Relaxed point defects in Bi2ZrO5 (Pnma)

Each is one defect in a periodic cell, named by the atoms that it adds and removes. Nearby atoms may have rearranged, and its site needn't be the most stable one. Unless it was free, the lattice is the bulk crystal's, which may come from another functional.

Ni in place of one Zr atom (Bi32NiO80Zr15, charge -2, atomic moments summing to 2 μB), loosely relaxed in r2SCAN:
128
Lattice="0 0 -12.5591 9.9429 6.846 -6.2795 9.9429 -6.846 -6.2795" pbc="T T T"
Bi 16.632 0.009 -22.074
O 14.841 1.704 -21.461
O 19.05 -0.206 -21.011
O 16.967 1.711 -19.865
O 14.075 -3.212 -19.795
O 14.084 -0.209 -19.823
O 14.09 3.629 -19.821
O 16.78 -1.671 -19.696
Zr 14.89 1.708 -19.229
Bi 18.211 0.02 -18.938
Bi 11.615 -0.007 -18.751
Bi 11.674 -3.426 -18.691
Bi 11.611 3.41 -18.738
Zr 14.935 -1.697 -18.458
O 10.031 -1.736 -18.283
O 10.029 5.144 -18.285
O 13.043 1.703 -18.017
O 15.736 0.213 -17.861
O 12.862 -1.687 -17.816
O 7.889 -1.717 -16.724
O 10.775 0.22 -16.676
O 10.782 3.207 -16.666
O 7.89 5.141 -16.722
O 10.784 -3.64 -16.644
O 8.095 -5.137 -16.55
O 8.078 1.709 -16.542
O 14.979 -1.725 -16.232
Zr 9.973 -1.707 -16.08
Zr 9.974 5.139 -16.083
Bi 6.692 -3.427 -15.809
Bi 6.692 -0.012 -15.779
Bi 16.639 -0.034 -15.799
Bi 6.697 3.433 -15.794
Bi 13.177 -0.022 -15.612
Bi 13.179 3.43 -15.596
Bi 13.273 -3.462 -15.513
Zr 9.934 -5.133 -15.314
Zr 9.91 1.711 -15.305
O 4.889 1.709 -15.152
O 14.838 1.717 -15.158
O 11.769 -1.651 -14.832
O 11.776 5.1 -14.838
O 9.093 -3.21 -14.743
O 9.097 -0.199 -14.736
O 19.033 -0.213 -14.727
O 11.992 1.714 -14.677
O 9.095 3.63 -14.744
O 12.006 -5.141 -14.633
O 7.035 1.709 -13.6
O 16.972 1.713 -13.585
O 14.07 -3.28 -13.488
O 4.132 -0.211 -13.519
O 14.07 -0.225 -13.538
O 14.063 3.638 -13.526
O 6.836 -1.721 -13.42
O 16.75 -1.688 -13.422
O 9.868 -5.118 -13.107
O 9.881 1.724 -13.09
Zr 14.884 1.708 -12.954
Zr 4.954 1.709 -12.942
Bi 8.268 -3.408 -12.674
Bi 18.166 0.006 -12.658
Bi 8.204 3.457 -12.664
Bi 8.191 0.008 -12.645
Bi 11.647 -0.036 -12.48
Bi 11.65 3.406 -12.462
Bi 11.775 -3.489 -12.432
Bi 1.738 -0.014 -12.435
Zr 4.991 -1.717 -12.18
Zr 14.933 -1.738 -12.179
O 10.019 -1.725 -12.032
O 10.012 5.118 -12.036
O 3.125 1.7 -11.742
O 13.061 1.693 -11.731
O 5.868 3.251 -11.651
O 5.79 -3.632 -11.587
O 5.876 0.177 -11.644
O 15.751 0.203 -11.599
O 2.921 -1.729 -11.539
O 12.864 -1.715 -11.522
O 7.885 -1.726 -10.466
O 7.889 5.156 -10.47
O 10.791 -3.626 -10.359
O 0.836 0.22 -10.381
O 10.778 0.205 -10.398
O 10.787 3.213 -10.389
O 8.089 -5.141 -10.262
O 8.077 1.702 -10.293
O 5.039 -1.688 -9.954
O 14.975 -1.693 -9.937
Zr 9.95 -1.704 -9.818
Zr 9.951 5.129 -9.824
Bi 6.696 -3.438 -9.536
Bi 6.659 0.025 -9.51
Bi 6.653 3.34 -9.532
O 4.941 1.719 -9.353
Bi 13.18 -3.401 -9.296
Bi 3.321 0.021 -9.261
Bi 13.186 0.012 -9.331
Bi 13.183 3.455 -9.314
Zr 9.92 -5.139 -9.03
Zr 9.913 1.709 -9.028
O 11.785 -1.694 -8.566
O 11.786 5.123 -8.567
O 9.082 -3.213 -8.46
O 9.085 -0.194 -8.471
O 9.081 3.616 -8.482
O 11.996 -5.131 -8.377
O 11.985 1.713 -8.392
O 6.943 1.716 -7.325
O 4.114 -0.162 -7.223
O 6.807 -1.703 -7.149
O 9.861 -5.124 -6.815
O 9.858 1.72 -6.814
Bi 8.221 -3.397 -6.393
Bi 8.096 0.05 -6.384
Bi 8.109 3.405 -6.409
Ni 5.01 1.712 -6.303
Bi 1.846 0.02 -6.187
Zr 4.992 -1.685 -5.897
O 5.815 -3.619 -5.328
O 5.879 0.164 -5.276
O 3.123 1.685 -5.284
O 5.879 3.265 -5.278
O 2.923 -1.71 -5.24
O 0.842 0.198 -4.088
O 5.034 -1.73 -3.66
Bi 3.232 0.027 -3.044

Ni in place of one Zr atom (Bi32NiO80Zr15), relaxed in r2SCAN:
128
Lattice="0 0 -12.5591 9.9429 6.846 -6.2795 9.9429 -6.846 -6.2795" pbc="T T T"
Bi 16.625 -0.015 -22.096
O 14.836 1.713 -21.467
O 19.031 -0.214 -21.041
O 16.963 1.713 -19.886
O 14.055 -3.213 -19.767
O 14.078 -0.211 -19.828
O 14.072 3.628 -19.82
O 16.774 -1.708 -19.722
Zr 14.89 1.708 -19.236
Bi 18.187 0.011 -18.967
Bi 11.669 -3.432 -18.718
Bi 11.64 -0.011 -18.732
Bi 11.645 3.406 -18.719
Zr 14.933 -1.703 -18.463
O 10.002 -1.692 -18.294
O 9.998 5.098 -18.296
O 13.062 1.7 -18.002
O 15.748 0.207 -17.878
O 12.853 -1.686 -17.81
O 10.787 -3.622 -16.663
O 7.876 -1.682 -16.735
O 10.793 0.216 -16.652
O 7.873 5.098 -16.738
O 8.092 -5.143 -16.583
O 10.802 3.207 -16.643
O 8.081 1.7 -16.527
O 14.988 -1.743 -16.241
Zr 9.975 -1.706 -16.079
Zr 9.972 5.128 -16.08
Bi 6.684 -3.438 -15.829
Bi 16.651 -0.013 -15.824
Bi 6.743 -0.009 -15.719
Bi 6.734 3.399 -15.744
Bi 13.185 -0.007 -15.602
Bi 13.186 3.457 -15.589
Bi 13.246 -3.466 -15.53
Zr 9.917 -5.138 -15.34
Zr 9.931 1.709 -15.288
O 14.837 1.714 -15.151
O 4.893 1.715 -15.089
O 9.086 -3.217 -14.767
O 11.777 -1.671 -14.801
O 11.778 5.115 -14.802
O 11.985 -5.134 -14.677
O 9.077 -0.202 -14.734
O 19.044 -0.205 -14.739
O 12.012 1.711 -14.658
O 9.077 3.619 -14.741
O 7.05 1.711 -13.596
O 16.979 1.714 -13.592
O 14.16 -3.464 -13.478
O 14.082 -0.253 -13.532
O 4.119 -0.217 -13.5
O 14.079 3.677 -13.526
O 6.833 -1.7 -13.441
O 16.744 -1.718 -13.392
O 9.851 -5.136 -13.126
O 9.897 1.712 -13.084
Zr 14.888 1.711 -12.956
Zr 4.952 1.708 -12.914
Bi 8.249 -3.421 -12.7
Bi 18.163 0.021 -12.664
Bi 8.202 -0.006 -12.617
Bi 8.2 3.445 -12.638
Bi 1.728 -0.017 -12.455
Bi 11.655 -0.015 -12.483
Bi 11.657 3.416 -12.468
Bi 11.735 -3.459 -12.436
Zr 4.992 -1.718 -12.183
Zr 14.94 -1.742 -12.178
O 10.046 -1.75 -12.039
O 10.049 5.174 -12.042
O 3.093 1.695 -11.731
O 13.07 1.704 -11.74
O 5.899 3.254 -11.658
O 5.809 -3.628 -11.606
O 12.878 -1.749 -11.565
O 5.891 0.171 -11.649
O 15.76 0.199 -11.612
O 2.911 -1.739 -11.533
O 7.892 -1.711 -10.471
O 7.897 5.139 -10.473
O 10.817 -3.64 -10.373
O 0.837 0.197 -10.395
O 10.77 0.2 -10.397
O 10.772 3.228 -10.394
O 8.094 -5.14 -10.276
O 8.076 1.703 -10.267
O 5.04 -1.686 -9.96
O 15.004 -1.709 -9.968
Zr 9.957 -1.711 -9.813
Zr 9.958 5.142 -9.813
Bi 6.703 -3.431 -9.556
Bi 6.636 0.028 -9.512
O 4.916 1.723 -9.456
Bi 6.633 3.373 -9.528
Bi 13.212 -3.42 -9.295
Bi 13.175 0.004 -9.324
Bi 3.308 0.068 -9.26
Bi 13.178 3.437 -9.312
Zr 9.936 -5.134 -9.033
Zr 9.905 1.71 -9.044
O 11.789 -1.694 -8.574
O 11.793 5.133 -8.578
O 9.094 -3.214 -8.469
O 9.08 3.623 -8.457
O 12.006 -5.133 -8.378
O 9.077 -0.196 -8.449
O 11.986 1.714 -8.398
O 4.228 0.047 -7.204
O 6.74 1.711 -7.186
O 6.8 -1.679 -7.113
O 9.866 -5.126 -6.812
O 9.797 1.717 -6.83
Bi 8.22 -3.407 -6.4
Bi 8.15 0.03 -6.385
Bi 8.165 3.433 -6.403
Ni 4.991 1.709 -6.268
Bi 1.782 0.014 -6.17
Zr 4.997 -1.675 -5.895
O 5.821 -3.616 -5.34
O 2.935 -1.676 -5.284
O 3.267 1.707 -5.313
O 5.694 0.274 -5.215
O 5.695 3.147 -5.227
O 0.872 0.224 -4.101
O 5.061 -1.717 -3.685
Bi 3.277 0.017 -3.032

Ni in place of one Zr atom (Bi32NiO80Zr15, charge -4), loosely relaxed in r2SCAN:
128
Lattice="0 0 -12.5591 9.9429 6.846 -6.2795 9.9429 -6.846 -6.2795" pbc="T T T"
Bi 16.611 -0.016 -22.09
O 14.856 1.692 -21.464
O 19.066 -0.231 -21.03
O 16.979 1.725 -19.872
O 14.084 -0.204 -19.819
O 14.105 3.626 -19.824
O 14.045 -3.188 -19.728
O 16.781 -1.712 -19.712
Zr 14.902 1.715 -19.236
Bi 18.271 -0.034 -18.962
Bi 11.605 3.432 -18.793
Bi 11.701 -3.401 -18.718
Bi 11.629 0.031 -18.748
Zr 14.935 -1.703 -18.458
O 10.015 -1.744 -18.289
O 10.041 5.154 -18.312
O 13.058 1.71 -18.021
O 15.74 0.216 -17.876
O 12.862 -1.689 -17.785
O 10.78 -3.659 -16.652
O 7.889 -1.757 -16.706
O 10.765 0.202 -16.681
O 10.765 3.191 -16.696
O 7.903 5.141 -16.722
O 8.087 1.689 -16.555
O 8.083 -5.146 -16.53
O 14.989 -1.732 -16.241
Zr 9.98 -1.736 -16.088
Zr 9.974 5.115 -16.111
Bi 6.646 -3.465 -15.794
Bi 6.782 -0.054 -15.779
Bi 16.654 0.007 -15.836
Bi 6.656 3.436 -15.827
Bi 13.294 -3.538 -15.553
Bi 13.177 -0.091 -15.588
Bi 13.194 3.348 -15.639
Zr 9.944 -5.151 -15.309
Zr 9.906 1.696 -15.329
O 14.852 1.697 -15.194
O 4.852 1.78 -15.077
O 11.777 5.074 -14.904
O 11.724 -1.654 -14.838
O 9.042 -0.219 -14.771
O 9.127 -3.236 -14.72
O 19.032 -0.199 -14.737
O 11.986 1.689 -14.701
O 9.123 3.611 -14.746
O 12.023 -5.167 -14.621
O 13.917 -3.027 -13.554
O 7.038 1.719 -13.592
O 16.964 1.706 -13.583
O 14.052 3.571 -13.554
O 16.75 -1.704 -13.452
O 4.222 -0.196 -13.485
O 14.068 -0.184 -13.529
O 6.848 -1.75 -13.414
O 9.876 -5.177 -13.104
O 9.859 1.652 -13.117
Zr 14.887 1.701 -12.963
Zr 4.956 1.741 -12.916
Bi 8.255 -3.459 -12.657
Bi 18.17 -0.011 -12.681
Bi 8.18 3.412 -12.675
Bi 11.739 -3.287 -12.552
Bi 8.197 -0.024 -12.623
Bi 1.745 0.006 -12.467
Bi 11.634 0.089 -12.452
Bi 11.627 3.476 -12.504
Zr 14.919 -1.775 -12.208
Zr 5.006 -1.722 -12.18
O 10.068 5.211 -12.056
O 9.991 -1.639 -12.049
O 3.118 1.709 -11.742
O 13.047 1.734 -11.718
O 5.823 -3.642 -11.589
O 2.928 -1.704 -11.553
O 5.884 0.184 -11.61
O 15.745 0.185 -11.6
O 5.912 3.258 -11.64
O 12.836 -1.66 -11.482
O 12.834 -4.806 -11.387
O 7.885 -1.721 -10.457
O 7.916 5.166 -10.49
O 10.725 -3.554 -10.358
O 0.833 0.213 -10.405
O 10.76 0.246 -10.393
O 10.729 3.202 -10.443
O 8.098 -5.124 -10.269
O 8.073 1.694 -10.34
O 5.035 -1.717 -9.975
O 14.982 -1.715 -9.946
Zr 9.937 -1.68 -9.818
Zr 9.977 5.127 -9.814
Bi 6.712 -3.389 -9.509
Bi 6.609 0.092 -9.491
Bi 6.693 3.38 -9.505
Bi 13.144 3.462 -9.353
Bi 13.102 -3.402 -9.336
Bi 3.27 -0.088 -9.286
Bi 13.154 0.008 -9.321
O 4.982 1.75 -9.328
Zr 9.933 -5.11 -9.022
Zr 9.846 1.728 -8.998
O 11.749 -1.636 -8.54
O 9.13 -0.218 -8.455
O 9.111 3.653 -8.478
O 11.724 4.986 -8.531
O 11.971 -5.043 -8.366
O 9.068 -3.212 -8.423
O 11.958 1.708 -8.406
O 7.354 1.711 -7.603
O 4.114 -0.459 -7.37
O 6.84 -1.763 -7.156
O 9.861 -5.151 -6.805
O 9.948 1.714 -6.757
Bi 8.222 -3.41 -6.36
Bi 8.147 0.028 -6.426
Bi 8.078 3.381 -6.389
Bi 1.928 0.12 -6.056
Zr 4.958 -1.688 -5.938
O 5.788 -3.633 -5.309
O 5.999 0.081 -5.326
Ni 4.442 1.076 -5.275
O 5.96 3.291 -5.32
O 2.897 -1.857 -5.207
O 0.874 0.21 -4.043
O 4.998 -1.719 -3.62
Bi 3.355 0.034 -3.05

Ni in place of one Zr atom (Bi32NiO80Zr15, charge -3, atomic moments summing to 1 μB), loosely relaxed in r2SCAN:
128
Lattice="0 0 -12.5591 9.9429 6.846 -6.2795 9.9429 -6.846 -6.2795" pbc="T T T"
Bi 16.6 -0.041 -22.103
O 14.85 1.711 -21.45
O 19.045 -0.233 -21.017
O 16.966 1.734 -19.851
O 14.075 -3.226 -19.803
O 14.083 -0.206 -19.82
O 14.097 3.635 -19.815
O 16.762 -1.718 -19.717
Zr 14.878 1.724 -19.228
Bi 18.147 -0.051 -18.953
Bi 11.594 3.412 -18.765
Bi 11.682 -3.428 -18.726
Bi 11.616 0.021 -18.749
Zr 14.92 -1.723 -18.468
O 10.042 -1.761 -18.284
O 10.036 5.16 -18.281
O 13.041 1.711 -18.02
O 15.737 0.201 -17.875
O 12.868 -1.726 -17.815
O 10.776 -3.674 -16.657
O 7.909 -1.778 -16.694
O 10.776 0.198 -16.678
O 10.792 3.205 -16.673
O 7.898 5.139 -16.715
O 8.08 -5.141 -16.517
O 8.102 1.693 -16.543
O 14.978 -1.76 -16.245
Zr 9.989 -1.747 -16.084
Zr 9.968 5.122 -16.084
Bi 6.671 -3.485 -15.769
Bi 6.791 -0.06 -15.773
Bi 16.644 0.024 -15.817
Bi 6.64 3.408 -15.823
Bi 13.285 -3.489 -15.589
Bi 13.177 -0.046 -15.585
Bi 13.192 3.395 -15.623
Zr 9.932 -5.161 -15.301
Zr 9.913 1.697 -15.32
O 4.882 1.715 -15.228
O 14.842 1.722 -15.169
O 11.75 -1.658 -14.864
O 9.068 -0.226 -14.758
O 11.79 5.094 -14.838
O 9.143 -3.256 -14.69
O 19.019 -0.2 -14.725
O 11.994 1.695 -14.689
O 9.13 3.609 -14.734
O 12.009 -5.133 -14.61
O 13.911 -3.041 -13.559
O 7.023 1.728 -13.616
O 16.966 1.707 -13.572
O 4.175 -0.21 -13.546
O 14.066 -0.178 -13.528
O 14.07 3.628 -13.536
O 6.859 -1.779 -13.395
O 16.75 -1.721 -13.44
O 9.887 -5.228 -13.071
O 9.854 1.653 -13.108
Zr 4.949 1.719 -12.981
Zr 14.889 1.711 -12.953
Bi 18.171 -0.034 -12.67
Bi 8.183 3.386 -12.673
Bi 8.25 -3.445 -12.622
Bi 11.76 -3.307 -12.594
Bi 8.217 -0.047 -12.63
Bi 11.653 3.509 -12.486
Bi 1.755 -0.003 -12.422
Bi 11.644 0.095 -12.443
Zr 14.92 -1.777 -12.216
Zr 4.992 -1.724 -12.161
O 9.971 -1.615 -12.046
O 10.037 5.203 -12.042
O 3.141 1.704 -11.748
O 13.058 1.755 -11.712
O 5.885 3.236 -11.655
O 5.798 -3.627 -11.569
O 5.848 0.184 -11.638
O 15.746 0.181 -11.604
O 2.943 -1.69 -11.525
O 12.835 -1.684 -11.491
O 7.885 -1.731 -10.461
O 7.899 5.181 -10.479
O 10.735 -3.567 -10.357
O 0.859 0.21 -10.363
O 10.791 0.245 -10.386
O 10.755 3.226 -10.414
O 8.087 1.714 -10.347
O 8.075 -5.13 -10.249
O 14.974 -1.725 -9.955
O 5.037 -1.696 -9.925
Zr 9.941 -1.682 -9.83
Zr 9.948 5.128 -9.803
Bi 6.699 -3.363 -9.478
Bi 6.627 0.115 -9.521
Bi 6.674 3.393 -9.518
Bi 13.081 -3.43 -9.372
Bi 13.162 -0.009 -9.318
O 4.984 1.755 -9.302
Bi 13.153 3.43 -9.343
Bi 3.299 -0.021 -9.172
Zr 9.912 -5.1 -9.013
Zr 9.859 1.729 -8.992
O 11.78 -1.678 -8.564
O 11.782 5.1 -8.578
O 9.159 -0.214 -8.47
O 9.136 3.66 -8.457
O 11.977 -5.102 -8.391
O 9.068 -3.208 -8.425
O 11.974 1.719 -8.403
O 7.369 1.691 -7.598
O 6.839 -1.77 -7.161
O 4.145 -0.235 -7.17
O 9.86 -5.145 -6.804
O 9.979 1.735 -6.745
Bi 8.16 -0.012 -6.424
Bi 8.08 3.36 -6.38
Bi 8.227 -3.425 -6.35
Bi 1.669 0.132 -6.101
Zr 4.979 -1.707 -5.884
Ni 4.565 1.147 -5.684
O 5.8 -3.639 -5.289
O 6.111 0.072 -5.336
O 5.928 3.255 -5.326
O 2.909 -1.8 -5.204
O 2.877 1.928 -5.245
O 0.807 0.225 -4.068
O 5.016 -1.682 -3.648
Bi 3.303 -0.017 -3.06

Ni in place of one Zr atom (Bi32NiO80Zr15, charge -1, atomic moments summing to 2.9 μB), relaxed in r2SCAN:
128
Lattice="0 0 -12.5591 9.9429 6.846 -6.2795 9.9429 -6.846 -6.2795" pbc="T T T"
Bi 16.63 0.002 -22.076
O 14.84 1.712 -21.464
O 19.048 -0.203 -21.013
O 16.97 1.712 -19.864
O 14.071 -3.21 -19.787
O 14.083 -0.204 -19.825
O 14.083 3.628 -19.819
O 16.784 -1.673 -19.696
Zr 14.889 1.71 -19.227
Bi 18.214 0.017 -18.941
Bi 11.672 -3.427 -18.692
Bi 11.613 -0.004 -18.746
Bi 11.614 3.411 -18.736
Zr 14.935 -1.694 -18.458
O 10.031 -1.73 -18.289
O 10.021 5.131 -18.3
O 13.04 1.703 -18.017
O 15.738 0.213 -17.862
O 12.857 -1.678 -17.817
O 10.779 -3.636 -16.65
O 7.886 -1.717 -16.722
O 10.78 0.216 -16.672
O 10.788 3.211 -16.664
O 7.886 5.146 -16.722
O 8.088 -5.142 -16.551
O 8.076 1.702 -16.54
O 14.978 -1.725 -16.23
Zr 9.972 -1.708 -16.077
Zr 9.973 5.137 -16.083
Bi 6.688 -3.437 -15.812
Bi 6.696 -0.02 -15.774
Bi 16.642 -0.027 -15.804
Bi 6.698 3.425 -15.798
Bi 13.18 -0.022 -15.611
Bi 13.178 3.424 -15.596
Bi 13.272 -3.461 -15.508
Zr 9.931 -5.136 -15.319
Zr 9.91 1.71 -15.308
O 4.889 1.714 -15.152
O 14.844 1.718 -15.159
O 11.776 -1.654 -14.833
O 11.78 5.098 -14.837
O 9.093 -3.215 -14.744
O 9.102 -0.199 -14.731
O 19.036 -0.209 -14.726
O 11.995 1.712 -14.674
O 9.097 3.627 -14.744
O 12.007 -5.144 -14.644
O 7.04 1.709 -13.595
O 16.978 1.712 -13.584
O 14.076 -3.281 -13.492
O 4.132 -0.209 -13.517
O 14.069 -0.222 -13.54
O 14.058 3.631 -13.527
O 6.84 -1.722 -13.417
O 16.758 -1.691 -13.423
O 9.866 -5.12 -13.102
O 9.882 1.723 -13.085
Zr 14.887 1.707 -12.953
Zr 4.953 1.712 -12.942
Bi 8.267 -3.401 -12.677
Bi 18.17 -0.002 -12.655
Bi 8.2 3.463 -12.667
Bi 8.19 0.009 -12.645
Bi 11.647 -0.03 -12.482
Bi 11.647 3.412 -12.465
Bi 11.764 -3.484 -12.427
Bi 1.74 -0.007 -12.438
Zr 4.991 -1.717 -12.181
Zr 14.933 -1.737 -12.181
O 10.022 -1.733 -12.037
O 10.012 5.125 -12.045
O 3.116 1.698 -11.744
O 13.053 1.694 -11.731
O 5.872 3.255 -11.652
O 5.794 -3.629 -11.589
O 5.876 0.177 -11.646
O 15.757 0.201 -11.598
O 2.916 -1.728 -11.541
O 12.86 -1.718 -11.524
O 7.885 -1.719 -10.463
O 7.888 5.157 -10.47
O 10.795 -3.624 -10.355
O 0.826 0.212 -10.389
O 10.774 0.203 -10.405
O 10.781 3.219 -10.393
O 8.088 -5.141 -10.263
O 8.072 1.703 -10.291
O 5.04 -1.687 -9.954
O 14.973 -1.699 -9.938
Zr 9.95 -1.703 -9.815
Zr 9.95 5.132 -9.822
Bi 6.698 -3.433 -9.541
Bi 6.655 0.03 -9.516
Bi 6.654 3.349 -9.534
O 4.941 1.72 -9.36
Bi 13.181 -3.402 -9.287
Bi 3.321 0.014 -9.253
Bi 13.184 0.012 -9.326
Bi 13.183 3.454 -9.309
Zr 9.922 -5.137 -9.028
Zr 9.912 1.71 -9.035
O 11.786 -1.686 -8.565
O 11.789 5.127 -8.57
O 9.084 -3.214 -8.459
O 9.089 -0.187 -8.468
O 9.079 3.614 -8.48
O 11.998 -5.135 -8.373
O 11.986 1.707 -8.395
O 6.947 1.713 -7.33
O 4.123 -0.163 -7.225
O 6.811 -1.705 -7.148
O 9.867 -5.122 -6.806
O 9.855 1.728 -6.806
Bi 8.222 -3.4 -6.395
Bi 8.099 0.047 -6.387
Bi 8.122 3.405 -6.411
Ni 5.006 1.714 -6.294
Bi 1.837 0.027 -6.182
Zr 4.99 -1.69 -5.899
O 5.82 -3.621 -5.33
O 5.88 0.151 -5.268
O 3.122 1.688 -5.279
O 5.871 3.261 -5.276
O 2.919 -1.706 -5.241
O 0.842 0.199 -4.09
O 5.028 -1.736 -3.654
Bi 3.233 0.026 -3.037
